Relaxed surfaces of MgGeO3 (R-3)

Miller indices refer to the conventional cell with roughly a = 4.9 Å, c = 13.7 Å. A slab's termination, or an adsorbate's site, needn't be the most stable one. Unless it was free, the lattice is the bulk crystal's, which may come from another functional.

A (4-2-23) slab (18 Ge, 18 Mg and 54 O atoms), relaxed in r2SCAN:
90
Lattice="8.5614 0 0 1.4269 9.4938 0 0 0 25.1891" pbc="T T F"
O 2.983 0.844 6.992
O 8.371 0.188 7.346
O 5.811 0.124 7.557
O 5.732 2.53 7.715
Mg 1.574 3.397 7.804
Ge 4.396 1.221 7.881
Ge 7.202 1.427 7.883
Mg 3.078 9.408 8.082
O 8.38 2.792 8.347
O 1.184 5.256 8.298
O 6.472 5.484 8.416
O 3.292 3.004 8.496
O 3.981 5.724 8.542
Mg 8.564 8.416 8.48
Mg 5.039 4.038 8.837
Ge 5.536 6.812 9.133
O 4.383 8.148 9.078
Ge 2.418 6.128 9.161
Mg 8.056 4.814 9.391
O 1.62 7.726 9.462
O 7.287 0.901 9.656
O 4.203 1.012 9.701
O 7.065 7.851 9.679
O 1.553 1.049 9.781
Ge 2.943 2.386 10.199
Ge 8.605 2.062 10.296
O 1.392 3.388 10.494
Mg 5.736 0.31 10.747
O 7.36 3.432 10.726
O 5.645 6.159 10.84
Mg 4.292 9.161 10.806
O 4.216 3.519 10.87
O 2.571 5.951 10.945
O 8.579 6.061 11.042
Ge 1.389 7.432 11.403
Ge 7.104 7.117 11.46
O 8.507 8.484 11.762
O 2.999 1.565 11.929
Mg 4.257 5.313 11.911
O 5.906 8.564 11.94
Mg 1.335 4.672 12.039
O 2.777 8.51 11.996
O 8.447 1.625 12.087
O 5.799 1.659 12.229
Ge 7.105 3.037 12.513
Ge 4.31 2.675 12.676
O 5.616 4.053 12.96
Mg 1.519 1.04 13.15
O 2.968 4.087 13.102
O 6.936 6.642 13.249
O 1.503 6.696 13.193
Mg 7.159 0.399 13.278
O 8.416 4.147 13.26
O 4.335 6.722 13.427
Ge 5.738 8.088 13.729
Ge 2.891 7.774 13.786
O 4.263 9.144 14.147
O 1.709 9.254 14.244
O 7.199 2.193 14.319
O 7.197 9.047 14.349
Mg 5.68 5.402 14.442
Mg 8.55 6.045 14.383
O 4.055 2.28 14.463
O 1.462 2.324 14.695
Ge 2.81 3.65 14.893
Ge 8.472 3.326 14.99
O 1.3 4.663 15.408
O 7.212 4.7 15.488
O 4.128 4.811 15.533
O 5.777 7.354 15.51
O 2.661 7.48 15.727
Mg 3.359 0.898 15.798
Ge 1.863 9.078 16.028
O 8.459 7.058 16.111
Ge 7.306 8.394 16.056
Mg 6.376 1.674 16.352
O 8.861 9.482 16.647
O 8.123 2.708 16.693
Mg 4.278 6.79 16.709
O 4.943 0.228 16.773
O 3.035 2.92 16.842
O 1.67 0.456 16.891
Mg 1.203 5.798 17.107
Ge 4.213 4.285 17.306
Ge 7.019 4.491 17.308
Mg 1.28 2.315 17.385
O 5.683 3.182 17.475
O 5.604 5.588 17.632
O 3.044 5.524 17.843
O 8.432 4.868 18.197

A (2-1-13) slab (10 Ge, 10 Mg and 30 O atoms), relaxed in r2SCAN:
50
Lattice="5.3991 0 0 2.2626 8.257 0 0 0 24.868" pbc="T T F"
Mg 4.565 5.968 7.649
O 6.423 5.534 7.673
O 5.075 0.42 7.778
O 2.584 2.312 7.877
O 5.672 2.885 8.101
Ge 1.196 1.186 8.165
Ge 1.675 3.989 8.299
O 4.493 7.804 8.339
O 3.425 4.684 8.396
Mg 6.658 7.229 8.877
Mg 4.159 1.951 9.027
O 1.053 1.095 9.993
O 1.78 4.111 10.128
Ge 3.557 4.905 10.243
O 5.056 6.051 10.231
O 2.645 6.615 10.191
Ge 4.15 7.742 10.325
O 3.617 0.329 10.43
O 4.382 3.302 10.621
Mg 0.955 2.654 11.212
Mg 6.578 5.591 11.495
O 3.19 4.934 12.122
O 4.183 7.897 12.181
Ge 3.649 0.506 12.298
O 2.594 2.155 12.347
O 5.068 1.664 12.521
Ge 4.012 3.313 12.57
O 5.741 4.178 12.687
O 6.734 7.142 12.746
Mg 3.346 6.484 13.373
Mg 1.308 1.165 13.656
O 3.28 0.517 14.247
O 4.044 3.49 14.438
Ge 5.774 4.334 14.542
O 4.868 6.024 14.637
Ge 6.367 7.171 14.625
O 1.881 5.46 14.677
O 2.745 7.964 14.74
O 1.209 2.723 14.875
Mg 3.503 1.868 15.841
Mg 3.267 4.846 15.991
O 5.431 4.271 16.529
O 6.5 7.392 16.472
Ge 2.851 8.086 16.569
Ge 1.066 2.633 16.703
O 1.99 0.934 16.767
O 5.078 1.507 16.99
O 2.587 3.398 17.09
Mg 5.359 6.107 17.219
O 3.501 6.541 17.195

A (3-1-27) slab (18 Ge, 18 Mg and 54 O atoms), relaxed in r2SCAN:
90
Lattice="8.8326 0 0 0.8489 8.7917 0 0 0 25.5836" pbc="T T F"
O 6.372 6.679 7.148
O 8.545 5.001 7.363
Mg 4.472 6.52 7.401
O 6.679 3.119 7.497
Ge 6.787 5.003 7.738
O 4.904 4.726 7.904
Ge 4.955 2.785 8.1
O 3.199 2.878 8.172
O 5.261 0.985 8.258
Mg 7.163 8.05 8.326
O 0.762 0.581 8.472
Mg 8.162 2.068 8.53
O 2.04 5.82 8.729
O 3.727 7.695 8.659
Ge 9.151 5.248 9.046
O 8.87 7.213 9.127
Ge 1.842 7.706 9.069
Mg 2.093 1.829 9.401
O 0.521 3.406 9.435
Mg 3.393 4.502 9.548
O 7.201 5.226 9.505
O 7.18 1.079 9.92
O 5.172 2.948 9.919
O 6.198 7.941 10.108
Ge 5.298 1.103 10.226
Ge 4.382 7.636 10.415
O 3.47 0.767 10.495
O 4.514 5.806 10.709
O 2.446 7.727 10.785
Mg 6.15 4.33 10.947
Mg 7.674 6.812 10.934
O 9.289 5.375 11.014
O 2.506 3.508 11.093
O 0.71 1.614 11.326
Ge 0.613 3.534 11.388
Ge 7.76 1.214 11.657
O 7.629 3.167 11.721
O 5.826 1.229 11.995
O 8.723 8.166 12.009
Mg 2.119 0.488 12.172
Mg 1.472 6.689 12.19
O 4.537 7.736 12.333
O 6.609 5.872 12.381
O 4.855 3.992 12.6
Ge 4.701 5.924 12.719
Ge 3.063 3.589 12.865
O 2.91 5.522 12.984
O 1.155 3.642 13.203
O 3.227 1.778 13.251
Mg 4.797 0.234 13.411
Mg 6.293 2.824 13.394
O 7.874 1.348 13.575
O 1.938 8.285 13.588
O 8.968 6.346 13.863
Ge 8.836 8.3 13.927
Ge 7.152 5.979 14.196
O 7.054 7.9 14.258
O 5.258 6.006 14.49
Mg 8.923 2.701 14.65
O 7.308 4.139 14.57
Mg 1.615 5.184 14.636
O 5.318 1.786 14.798
O 3.25 3.708 14.875
O 4.294 8.747 15.089
Ge 3.383 1.878 15.169
Ge 2.466 8.41 15.358
O 1.566 1.572 15.475
O 2.592 6.565 15.665
O 9.417 8.434 15.663
Mg 4.372 5.012 16.035
O 0.564 4.288 16.078
O 7.243 6.108 16.149
Mg 5.671 7.685 16.183
Ge 5.922 1.807 16.515
O 7.727 2.3 16.457
Ge 7.446 4.266 16.538
O 4.037 1.819 16.925
O 5.725 3.693 16.855
O 6.153 0.141 17.112
Mg 8.435 7.446 17.054
Mg 0.602 1.464 17.258
O 2.503 8.528 17.326
O 4.565 6.636 17.412
Ge 2.809 6.729 17.483
O 2.86 4.787 17.679
Ge 0.978 4.51 17.846
O 1.085 6.395 18.087
Mg 3.292 2.994 18.183
O 8.052 4.512 18.22
O 1.392 2.834 18.436

A (3-1-21) slab (14 Ge, 14 Mg and 42 O atoms), relaxed in r2SCAN:
70
Lattice="5.3991 0 0 -1.3888 11.1781 0 0 0 25.9596" pbc="T T F"
O 1.369 8.274 7.156
O 3.383 0.254 7.356
O 3.898 6.154 7.629
Ge 2.02 9.803 7.791
Mg -0.513 8 7.856
Mg 2.094 6.69 8.337
O 4.806 3.439 8.431
O 3.636 9.384 8.526
O 0.681 1.256 8.721
Mg 4.033 1.51 8.755
Ge -0.568 5.193 8.809
O 1.32 4.79 9.127
Ge 1.035 2.882 9.297
O 0.122 6.945 9.376
O 1.177 9.661 9.393
Mg -0.419 10.832 9.853
O 2.686 2.531 10.114
O 2.744 7.377 10.117
O 4.038 5.215 10.44
Ge 2.658 9.215 10.423
O 3.041 11.067 10.662
Ge 4.507 7.076 10.935
O 0.324 2.744 10.964
Mg 2.035 5.609 11.064
O -0.981 8.915 11.092
O 1.814 0.356 11.607
Mg 4.112 3.599 11.611
Ge 1.779 2.183 11.923
O 0.546 6.597 11.984
O 1.811 9.302 12.034
Ge 3.605 0.036 12.325
O 2.192 4.044 12.347
O 3.499 6.668 12.514
O 3.552 1.867 12.612
Mg -0.161 9.78 12.707
O -0.416 4.409 13.348
Mg 1.909 7.674 13.252
O 3.648 10.786 13.446
O 0.945 2.232 13.612
Ge -0.468 6.24 13.635
O -0.063 8.152 13.925
Ge 1.357 4.093 14.036
O 1.202 10.857 13.975
Mg 4.424 2.677 14.348
O 1.323 5.92 14.353
Mg 1.102 0.667 14.895
O 2.728 8.539 14.867
O 2.813 3.532 14.996
Ge 2.64 10.378 15.024
O 4.105 6.387 15.297
O 4.498 1.061 15.519
Ge -0.91 8.239 15.537
O 0.451 3.745 15.846
O -0.996 10.077 15.843
Mg 2.166 6.622 16.107
O 0.571 7.793 16.567
O 1.626 10.509 16.584
Ge 2.101 3.394 16.663
O 1.817 1.487 16.833
Ge 3.705 1.083 17.151
Mg 4.502 4.766 17.204
O 2.455 5.02 17.238
O 3.511 8.07 17.434
O 3.73 2.837 17.529
Mg -0.346 10.765 17.622
Mg 2.261 9.454 18.104
Ge -0.272 7.651 18.169
O 4.637 0.122 18.331
O -0.246 6.022 18.604
O 0.378 9.18 18.804

A (3-1-24) slab (14 Ge, 14 Mg and 42 O atoms), relaxed in r2SCAN:
70
Lattice="5.3991 0 0 -0.8739 12.2698 0 0 0 24.3742" pbc="T T F"
O 4.682 5.628 6.776
O 1.908 4.221 7.102
Ge 3.586 4.512 7.396
Mg 4.763 0.88 7.548
O 1.267 1.111 7.559
O 4.406 2.946 7.884
Mg 0.788 5.602 8.002
O -0.793 11.184 7.964
Mg 1.31 2.823 8.436
O 1.452 10.014 8.385
Ge 0.742 11.836 8.437
O 3.387 0.032 8.555
O 4.139 8.39 8.616
O 1.377 7.221 8.927
Ge 0.416 8.69 8.912
Mg 3.308 10.21 9.041
O 3.377 4.963 9.173
O 0.469 4.264 9.715
Ge 4.127 3.397 9.844
Mg 3.279 6.939 9.825
O 2.601 2.321 9.933
O 5 1.734 10.1
Ge 3.505 0.623 10.301
O 0.822 12.106 10.279
O 0.204 9.048 10.691
O 3.482 11.363 10.896
O 4.893 6.468 11.235
O 2.636 8.396 11.17
Mg 1.149 1.538 11.345
Ge 0.518 4.811 11.511
O 1.929 5.998 11.493
Ge 0.912 7.585 11.527
O 4.205 3.957 11.607
Mg 0.067 10.824 11.641
O 3.156 0.98 12.122
O 1.369 3.325 12.252
Mg 3.585 5.75 12.733
O 0.32 0.348 12.767
Ge 2.739 8.99 12.848
O 1.723 10.577 12.881
Ge 3.134 11.764 12.863
Mg 3.377 2.767 13.029
O 4.158 10.106 13.139
O 1.016 8.178 13.204
O 0.17 5.212 13.478
O 3.448 7.527 13.683
Ge 1.02 3.681 14.073
O 2.83 4.469 14.095
O 4.924 2.571 14.274
O 1.924 1.984 14.441
Ge 0.398 0.908 14.53
Mg 0.372 9.635 14.549
O 4.056 0.04 14.659
O 0.275 11.611 15.201
Mg 0.343 6.364 15.333
O 2.275 9.354 15.448
Ge 3.235 7.884 15.462
O 1.139 4.273 15.82
O -0.488 8.185 15.759
Mg 3.216 1.482 15.938
Ge 2.91 4.738 15.937
O 2.199 6.561 15.989
O 4.445 5.391 16.411
Mg 2.863 10.972 16.373
O 0.119 1.359 16.49
O 3.258 3.194 16.815
Mg -0.238 3.425 16.826
Ge 0.065 12.063 16.978
O 2.617 0.084 17.272
O 4.369 10.947 17.599
